Relaxed structures: amorphous Ge11Te50Se39

A learned potential made each cell by melting and quenching, and DFT then relaxed it at 0 K.

A cell of the glass, with its volume free (11 Ge, 39 Se and 50 Te atoms), relaxed in r2SCAN+rVV10:
100
Lattice="14.9241 0 0 0 14.9241 0 0 0 14.9241" pbc="T T T"
Ge 10.503 6.732 0.046
Te 2.445 11.262 0.046
Se 9.838 3.446 0.232
Te 1.075 1.947 0.864
Te 14.859 5.801 1.026
Te 14.444 9.016 1.033
Te 5.189 9.695 1.144
Te 13.434 0.96 1.248
Se 13.596 11.49 1.578
Te 9.692 11.675 1.648
Te 5.693 14.715 1.63
Te 1.027 12.576 2.081
Te 7.021 5.731 2.246
Se 11.292 6.217 2.213
Te 10.058 14.528 2.16
Te 7.508 8.434 2.404
Te 6.1 2.287 2.647
Te 9.962 2.724 2.665
Se 3.4 5.698 3.017
Te 12.652 2.956 3.119
Te 2.269 1.554 3.33
Ge 1.075 6.208 3.387
Te 10.96 8.593 3.379
Te 3.728 13.931 3.469
Te 5.609 11.397 3.891
Se 0.638 8.374 4.129
Te 3.288 9.549 4.129
Te 14.693 14.748 4.302
Te 8.327 14.036 4.392
Se 9.882 11.281 4.528
Se 0.225 4.553 4.869
Se 6.536 5.258 4.861
Se 12.938 12.852 4.951
Te 7.25 1.624 5.112
Ge 4.183 5.149 5.206
Se 1.895 11.406 5.2
Te 12.399 7.815 5.558
Se 7.212 8.406 5.642
Ge 8.216 10.538 6.031
Se 3.761 2.937 6.071
Te 10.097 0.59 6.273
Se 6.466 12.152 6.313
Te 9.877 4.507 6.391
Se 1.045 14.457 6.513
Se 3.079 6.691 6.702
Ge 1.09 5.406 6.912
Te 12.171 2.944 7.013
Ge 12.739 13.228 7.253
Te 10.509 6.94 7.389
Te 2.857 11.459 7.625
Se 6.38 8.196 7.923
Se 14.193 0.083 7.953
Se 9.573 10.429 8.008
Se 14.36 6.634 8.131
Se 13.349 11.083 8.084
Se 10.647 13.934 8.168
Ge 4.716 2.926 8.306
Se 1.124 3.451 8.284
Se 7.053 2.394 8.431
Te 7.26 5.029 8.394
Te 5.018 14.301 8.605
Te 1.277 9.515 8.778
Se 3.354 1.216 9.277
Ge 7.946 9.361 9.304
Se 12.308 3.43 9.512
Ge 14.365 4.655 9.465
Se 4.878 4.944 9.535
Te 3.15 8.001 10.018
Te 12.468 11.212 10.499
Te 3.926 12.488 10.524
Se 1.515 13.218 10.537
Se 11.821 8.685 10.594
Se 6.896 11.143 10.561
Te 9.454 1.761 10.852
Se 8.742 7.963 11.081
Se 6.422 7.468 11.399
Te 13.021 14.584 11.536
Se 0.044 5.103 11.701
Se 7.893 14.654 11.668
Te 3.347 3.359 12.114
Se 3.43 9.52 12.138
Ge 5.809 9.66 12.106
Te 5.483 1.34 12.204
Te 0.6 2.6 12.226
Te 8.353 4.441 12.441
Te 11.406 1.639 12.75
Ge 12.377 8.237 12.902
Te 1.238 14.328 12.933
Se 11.967 5.903 13.256
Se 14.542 9.085 13.369
Te 10.209 12.288 13.763
Te 13.01 12.963 13.938
Se 3.407 13.419 13.941
Se 6.641 10.612 14.105
Te 7.15 2.574 14.166
Te 8.636 14.663 14.167
Te 7.975 6.588 14.284
Se 10.826 9.083 14.473
Te 2.201 6.574 14.593
Te 3.849 4.365 14.673

A cell of the glass, with its volume free (11 Ge, 39 Se and 50 Te atoms), relaxed in r2SCAN+rVV10:
100
Lattice="14.9723 0 0 0 14.9723 0 0 0 14.9723" pbc="T T T"
Se 12.815 7.292 0.09
Te 5.21 7.619 0.242
Se 10.53 6.78 0.443
Te 12.452 3.361 0.631
Se 12.351 11.429 0.755
Se 4.199 13.763 0.756
Te 2.327 7.455 1.003
Se 7.061 3.579 1.231
Ge 14.361 10.254 1.501
Se 9.787 8.692 1.675
Te 8.853 0.159 2.181
Se 12.908 0.178 2.18
Te 9.32 2.914 2.203
Te 6.451 10.672 2.166
Ge 1.621 2.342 2.283
Te 14.288 6.561 2.36
Se 0.427 12.195 2.466
Ge 13.108 12.833 2.492
Se 3.444 3.828 2.571
Te 5.903 6.383 2.57
Te 4.461 12.507 3.012
Te 2.574 9.356 3.127
Se 1.774 0.193 3.337
Te 8.687 11.744 3.269
Se 14.605 3.062 3.448
Te 13.461 8.879 3.538
Te 8.977 7.608 3.83
Ge 14.489 0.722 3.858
Se 5.569 14.702 4.111
Se 11.875 12.151 4.428
Se 1.139 6.474 4.603
Te 4.808 7.885 4.783
Se 10.421 0.914 5.145
Te 3.557 3.931 5.118
Se 7.473 4.637 5.113
Te 12.078 5.207 5.413
Te 5.918 2.641 5.748
Te 11.003 7.743 5.782
Te 2.233 10.949 5.846
Ge 11.846 14.111 5.807
Te 8.47 10.628 5.855
Se 14.126 14.855 6.043
Te 5.066 10.866 6.076
Te 4.03 14.775 6.111
Te 14.694 5.272 6.238
Te 6.798 6.661 6.603
Te 8.906 1.291 7.315
Te 2.401 8.535 7.311
Te 8.567 12.909 7.471
Te 13.92 10.413 7.642
Se 1.336 1.876 7.796
Te 9.283 3.992 7.777
Te 5.334 13.089 7.879
Se 11.219 13.124 7.867
Se 12.706 2.445 7.978
Te 14.794 7.885 8.291
Se 3.562 5.891 8.513
Te 11.381 9.894 8.681
Te 11.771 7.215 9.219
Te 6.178 8.963 9.184
Ge 14.646 2.555 9.288
Se 3.149 2.264 9.399
Te 11.256 3.684 9.722
Se 8.563 8.144 9.684
Se 14.152 13.527 9.657
Te 6.823 0.927 9.804
Se 0.12 4.843 9.912
Ge 2.462 4.442 10.078
Ge 5.019 6.834 10.227
Se 1.316 10.705 10.362
Se 3.163 13.928 10.688
Se 10.838 0.597 10.814
Se 6.613 5.293 10.877
Se 6.611 12.001 11.026
Ge 1.01 12.969 11.12
Se 3.452 10.225 11.345
Se 9.905 13.391 11.323
Ge 13.084 14.925 11.274
Ge 7.615 14.121 11.495
Se 14.425 1.875 11.556
Te 5.098 2.836 11.594
Te 12.975 7.449 11.851
Te 3.271 7.728 12.034
Te 8.966 7.908 12.227
Te 12.775 10.104 12.162
Se 3.087 4.612 12.338
Te 3.857 0.396 12.684
Te 9.011 2.998 12.913
Te 10.036 10.249 13.066
Se 13.052 13.594 13.249
Te 11.329 4.395 13.276
Te 6.304 11.042 13.35
Se 0.422 13.355 13.422
Se 7.143 14.83 13.705
Se 7.435 4.625 14.09
Te 3.759 11.783 14.174
Te 0.669 9.103 14.412
Te 14.903 4.289 14.697
Te 9.5 14.24 14.676
Se 1.303 2.135 14.906

A cell of the glass, with its volume free (11 Ge, 39 Se and 50 Te atoms), relaxed in r2SCAN+rVV10:
100
Lattice="14.9142 0 0 0 14.9142 0 0 0 14.9142" pbc="T T T"
Te 6.914 14.396 0.031
Se 3.554 13.383 0.135
Te 9.358 7.244 0.22
Se 2.247 1.984 0.413
Se 0.482 11.475 0.506
Se 14.333 4.175 0.825
Te 12.114 11.267 0.79
Se 5.446 8.215 1.031
Ge 3.071 7.918 1.097
Te 9.472 14.881 1.079
Te 11.881 3.522 1.198
Te 4.579 2.219 1.378
Te 8.753 2.703 1.398
Te 5.519 10.69 1.619
Te 9.475 11.574 1.559
Se 14.706 14.89 1.705
Se 2.766 5.722 2.021
Te 11.148 8.744 2.746
Se 2.197 9.433 2.703
Se 0.153 8.275 2.919
Te 12.621 13.916 3.004
Te 11.622 6.081 3.484
Te 2.584 12.804 3.542
Se 3.516 0.245 3.813
Se 9.033 5.553 3.76
Ge 1.346 6.414 3.839
Se 7.738 14.333 3.805
Te 7.705 7.818 3.976
Te 1.604 2.145 4.073
Te 6.247 10.798 4.262
Se 12.594 1.233 4.362
Se 14.801 4.635 4.383
Te 9.729 12.59 4.417
Te 6.799 2.998 4.537
Te 9.42 1.836 4.627
Te 11.304 9.906 5.258
Te 3.723 11.254 5.492
Se 2.627 7.197 5.707
Te 3.735 3.202 5.893
Se 0.477 10.637 5.928
Te 6.162 14.528 5.914
Te 10.633 3.914 6.186
Te 8.862 8.716 6.294
Te 13.302 0.387 6.657
Se 13.745 7.338 6.677
Te 1.184 1.885 6.816
Ge 0.915 8.488 6.76
Te 6.458 3.816 7.14
Te 14.616 4.989 7.217
Te 9.739 13.94 7.224
Se 7.35 12.915 7.459
Se 6.277 7.249 7.854
Se 10.669 11.74 8.142
Te 14.434 11.94 8.106
Te 2.15 14.064 8.131
Te 11.486 2.223 8.217
Te 5.941 9.645 8.318
Se 4.356 0.434 8.546
Te 7.485 1.661 8.616
Te 11.071 6.29 8.554
Se 1.83 8.598 8.956
Te 3.487 5.681 9.456
Te 8.591 6.402 9.613
Se 8.91 9.081 9.702
Ge 1.284 10.812 9.709
Se 3.183 12.198 9.78
Se 14.267 5.571 9.924
Te 11.468 8.984 9.936
Te 9.269 3.326 9.951
Se 13.42 13.899 9.976
Se 1.341 2.316 10.189
Ge 11.408 12.744 10.25
Ge 3.668 1.868 10.344
Ge 1.395 4.714 10.626
Se 4.895 3.918 10.653
Te 7.399 12.992 10.948
Te 9.637 14.568 10.896
Te 4.956 9.664 10.978
Se 11.345 10.927 11.739
Se 0.118 10.619 11.788
Te 12.769 3.446 11.949
Te 6.055 7.427 12.08
Se 4.429 0.57 12.195
Se 0.616 14.59 12.719
Se 1.644 4.93 12.986
Te 8.418 8.717 13.031
Te 10.877 5.779 13.234
Se 13.153 7.068 13.348
Se 3.78 11.744 13.389
Ge 14.264 4.969 13.522
Te 8.566 3.395 13.589
Ge 1.681 10.55 13.586
Te 7.651 12.135 13.571
Ge 2.674 0.266 13.73
Te 11.708 1.739 13.905
Se 2.002 8.198 13.87
Se 12.295 13.236 13.98
Se 4.75 3.965 14.309
Se 6.767 5.095 14.494
Ge 14.544 13.588 14.631

A cell of the glass, with its volume free (11 Ge, 39 Se and 50 Te atoms), relaxed in r2SCAN+rVV10:
100
Lattice="15.1154 0 0 0 15.1154 0 0 0 15.1154" pbc="T T T"
Se 10.574 14.658 0.314
Se 7.897 12.315 0.478
Te 1.737 4.735 0.664
Se 0.349 11.75 0.715
Te 1.449 0.577 0.792
Se 3.85 10.622 0.945
Se 10.078 5.317 1.292
Ge 12.458 5.373 1.258
Se 11.707 11.882 1.397
Se 13.395 3.194 1.491
Te 2.499 7.19 1.53
Te 4.692 13.053 1.453
Se 9.846 1.34 1.695
Ge 4.784 2.711 1.66
Te 6.619 4.506 1.733
Se 0.104 8.251 1.752
Te 14.698 13.921 1.826
Se 12.343 9.709 2.225
Se 5.842 0.661 2.35
Te 6.41 8.582 2.605
Ge 0.821 10.361 2.583
Ge 11.734 2.183 2.892
Te 8.555 12.321 2.96
Se 3.141 10.112 3.147
Se 3.006 2.709 3.293
Se 12.787 6.557 3.317
Ge 10.594 5.615 3.606
Te 8.989 9.026 3.628
Te 5.878 12.501 3.877
Se 12.876 0.57 4.229
Ge 4.22 0.774 4.178
Te 5.389 6.502 4.227
Ge 12.772 10.542 4.431
Se 2.785 14.1 4.499
Se 10.761 3.47 4.626
Se 15.069 11.08 4.678
Te 7.528 2.255 4.917
Se 9.138 6.817 4.955
Se 11.43 12.425 4.999
Te 1.272 5.834 5.07
Te 14.513 2.258 5.327
Se 5.514 1.144 6.122
Te 3.476 4.311 6.072
Se 12.088 9.082 6.206
Se 7.539 4.315 6.309
Se 5.007 7.991 6.292
Te 2.541 8.848 6.385
Ge 10.71 10.935 6.713
Se 8.67 14.241 6.704
Te 1.697 0.139 6.784
Se 8.32 10.65 6.784
Te 14.939 6.856 7.174
Te 12.464 5.523 7.413
Te 4.933 12.153 7.439
Te 10.26 0.791 7.815
Te 13.764 3.013 7.901
Te 9.262 4.191 8.289
Ge 8.695 12.467 8.335
Te 4.153 5.559 8.436
Te 3.847 14.422 8.465
Te 3.48 10.119 8.652
Te 0.052 11.93 8.86
Se 10.972 11.899 8.886
Te 7.898 6.504 9.008
Te 13.543 14.119 9.105
Te 9.909 8.317 9.281
Te 0.469 0.869 9.453
Se 8.946 1.28 9.931
Se 5.834 2.412 10.12
Te 3.517 3.39 10.091
Se 7.374 12.928 10.222
Te 1.605 7.248 10.318
Se 13.438 4.899 10.782
Te 14.237 8.317 10.954
Te 9.338 14.257 11.337
Te 0.062 10.883 11.409
Se 10.937 7.646 11.534
Se 7.461 9.097 11.632
Te 4.161 14.721 11.678
Te 7.21 4.046 11.772
Te 11.965 1.072 11.873
Te 3.818 10.286 12.376
Te 10.833 3.511 12.611
Te 4.976 5.695 12.559
Se 2.1 13.543 12.638
Ge 9.577 9.203 12.702
Se 10.488 11.428 12.794
Te 2.573 7.811 12.892
Te 14.058 4.344 13.1
Te 0.725 0.513 13.219
Se 1.571 4.883 13.2
Te 8.495 2.685 13.845
Te 6.13 9.721 13.769
Te 5.458 0.339 14.013
Te 12.876 15.087 14.315
Se 3.985 2.42 14.549
Se 13.344 6.462 14.456
Te 6.035 6.752 15.108
Se 9.554 8.782 15.063
Ge 9.915 11.139 15.088

A cell of the glass, with its volume free (11 Ge, 39 Se and 50 Te atoms), relaxed in r2SCAN+rVV10:
100
Lattice="14.996 0 0 0 14.996 0 0 0 14.996" pbc="T T T"
Se 6.959 2.715 0.71
Ge 12.654 14.509 0.734
Te 6.925 8.835 0.9
Te 6.753 5.282 0.979
Se 10.358 14.023 1.144
Te 2.219 10.319 1.532
Se 13.313 1.58 1.733
Te 9.919 6.152 1.705
Ge 13.311 11.021 1.712
Se 14.338 13.158 1.743
Se 9.206 10.024 1.801
Te 1.129 5.281 1.992
Te 12.487 7.189 2.067
Se 4.563 14.839 2.091
Se 14.927 9.337 2.288
Te 6.772 13.591 2.399
Te 3.234 3.554 2.606
Se 2.438 12.185 3.145
Se 11.558 10.754 3.252
Te 5.43 5.788 3.446
Te 9.04 2.058 3.836
Ge 10.001 4.51 3.777
Se 6.198 11.528 3.752
Se 12.364 3.987 3.98
Se 11.554 14.712 4.087
Te 7.737 7.435 4.195
Te 3.358 8.343 4.182
Te 6.38 2.217 4.437
Te 1.091 6.558 4.524
Te 12.27 8.21 4.621
Te 0.468 14.431 4.73
Te 10.266 12.762 5.033
Te 2.468 3.232 5.277
Te 1.841 10.369 5.481
Se 9.02 5.67 5.647
Te 13.191 5.672 5.703
Te 2.626 0.542 5.968
Te 13.161 0.467 6.019
Ge 6.858 12.218 5.968
Te 6.047 8.782 6.192
Se 8.24 14.124 6.16
Se 7.986 10.378 6.986
Te 6.358 1.722 7.133
Te 0.535 8.396 7.12
Se 4.912 12.795 7.277
Te 11.142 3.647 7.36
Se 13.339 12.356 7.675
Se 6.006 4.086 8.04
Te 4.212 10.498 8.065
Te 3.418 4.253 8.289
Te 12.233 10.102 8.308
Se 14.786 1.057 8.454
Te 10.401 1.279 8.607
Te 0.046 3.756 8.571
Te 0.668 12.667 8.643
Te 9.36 12.658 8.96
Te 11.749 5.68 9.223
Te 1.93 7.79 9.44
Te 6.111 6.812 9.937
Te 12.786 0.701 9.959
Se 8.507 7.734 9.996
Te 6.279 10.314 10.183
Se 7.188 12.693 10.3
Se 3.348 0.688 10.577
Te 10.912 10.939 10.572
Se 3.228 4.609 10.828
Te 9.552 5.492 10.916
Te 0.508 9.609 10.97
Te 13.997 4.11 11.052
Se 0.052 13.285 11.112
Se 3.69 12.192 11.318
Te 13.175 8.273 11.437
Se 6.578 2.949 11.701
Ge 2.22 13.987 11.843
Ge 2.607 2.547 11.852
Te 10.576 2.412 12.161
Se 0.329 2.237 12.37
Te 6.568 5.486 12.382
Se 8.967 0.49 12.527
Se 4.158 8.635 12.783
Te 1.199 5.946 13.098
Te 7.493 8.664 13.16
Ge 3.346 10.84 13.241
Se 9.119 11.883 13.234
Se 12.613 14.332 13.358
Se 9.994 8.207 13.512
Se 5.907 14.797 13.484
Ge 5.681 2.171 13.747
Te 13.713 6.883 13.829
Ge 10.292 13.907 13.762
Se 3.475 2.902 14.065
Se 1.144 10.739 14.089
Se 1.944 14.45 14.163
Se 10.541 3.592 14.465
Se 12.564 10.637 14.488
Te 3.026 7.245 14.697
Ge 10.244 10.277 14.66
Se 4.823 11.657 14.932
Ge 4.182 13.985 14.882
Te 13.006 3.416 14.964

A cell of the glass, with its volume free (11 Ge, 39 Se and 50 Te atoms), relaxed in r2SCAN+rVV10:
100
Lattice="14.9845 0 0 0 14.9845 0 0 0 14.9845" pbc="T T T"
Ge 1.237 3.059 0.133
Te 6.634 0.248 0.249
Te 7.882 9.916 0.267
Se 2.045 11.438 0.404
Ge 11.875 14.427 0.59
Se 14.029 2.064 0.652
Se 9.443 7.854 0.747
Se 5.157 6.501 1.071
Se 13.537 9.702 1.142
Te 9.944 12.717 1.077
Te 6.618 4.395 1.211
Ge 0.985 9.461 1.22
Se 13.104 5.609 1.498
Ge 0.421 6.12 1.734
Te 3.984 11.429 2.032
Se 1.818 4.258 2.136
Te 0.185 14.633 2.118
Ge 13.257 3.451 2.449
Te 3.139 0.838 2.737
Te 5.883 0.002 2.845
Se 12.708 14.586 2.841
Ge 8.68 7.382 2.963
Se 8.263 5.025 3.113
Se 11.062 3.062 3.264
Se 1.996 8.911 3.312
Te 11.19 10.264 3.31
Se 9.24 13.858 3.267
Se 6.686 8.504 3.467
Se 0.317 12.39 3.552
Se 0.208 7.432 3.708
Se 14.454 3.042 4.464
Te 2.68 12.219 4.494
Te 10.618 7.909 4.651
Se 4.914 5.305 4.901
Te 9.953 12.077 5.068
Te 6.77 2.049 5.315
Ge 12.248 2.611 5.269
Te 2.958 0.158 5.469
Te 5.935 11.279 5.681
Te 6.353 7.124 5.908
Se 11.559 0.489 6.128
Te 8.78 5.542 6.198
Se 7.72 14.897 6.285
Se 12.226 11.41 6.483
Se 3.12 2.731 6.571
Te 0.006 6.39 6.931
Se 3.394 7.615 7.183
Te 0.99 9.828 7.201
Se 11.798 3.879 7.277
Te 0.671 12.611 7.337
Te 5.723 13.515 7.285
Se 14.953 1.355 7.425
Te 8.316 10.325 7.635
Te 4.829 5.361 7.686
Se 12.809 7.327 7.808
Te 7.093 3.291 7.855
Ge 11.608 1.677 8.204
Ge 1.545 2.904 8.323
Te 13.511 9.742 8.526
Te 11.497 12.708 8.583
Te 9.364 6.494 8.863
Se 0.929 5.149 8.976
Se 2.329 13.51 9.009
Te 5.17 1.586 9.064
Te 7.18 8.247 9.232
Se 13.604 0.83 9.266
Ge 3.512 7.974 9.546
Te 4.636 10.331 9.648
Te 10.375 10.425 9.625
Te 7.41 12.934 9.712
Se 9.88 1.331 9.777
Se 4.973 6.27 10.34
Se 2.251 2.273 10.495
Te 6.727 0.42 10.993
Te 10.349 3.596 10.955
Te 1.349 7.838 11.006
Te 1.123 13.731 11.308
Se 1.152 10.39 11.478
Te 14.91 2.604 11.701
Te 10.064 7.04 12.029
Ge 3.464 10.817 11.951
Te 12.316 12.676 12.036
Se 7.347 3.7 12.321
Te 3.571 13.375 12.545
Te 8.685 13.146 12.591
Te 6.716 9.24 12.82
Se 12.448 6.912 12.949
Te 12.008 3.085 13.141
Se 0.683 4.478 13.266
Te 10.513 10.962 13.363
Se 4.265 9.166 13.518
Se 5.254 3.401 13.554
Te 13.19 9.327 13.602
Te 3.908 5.508 13.943
Te 8.45 5.473 13.958
Te 6.413 12.604 14.127
Te 13.915 13.476 14.224
Te 10.357 1.346 14.561
Se 2.623 1.273 14.743
Se 1.27 7.448 14.901
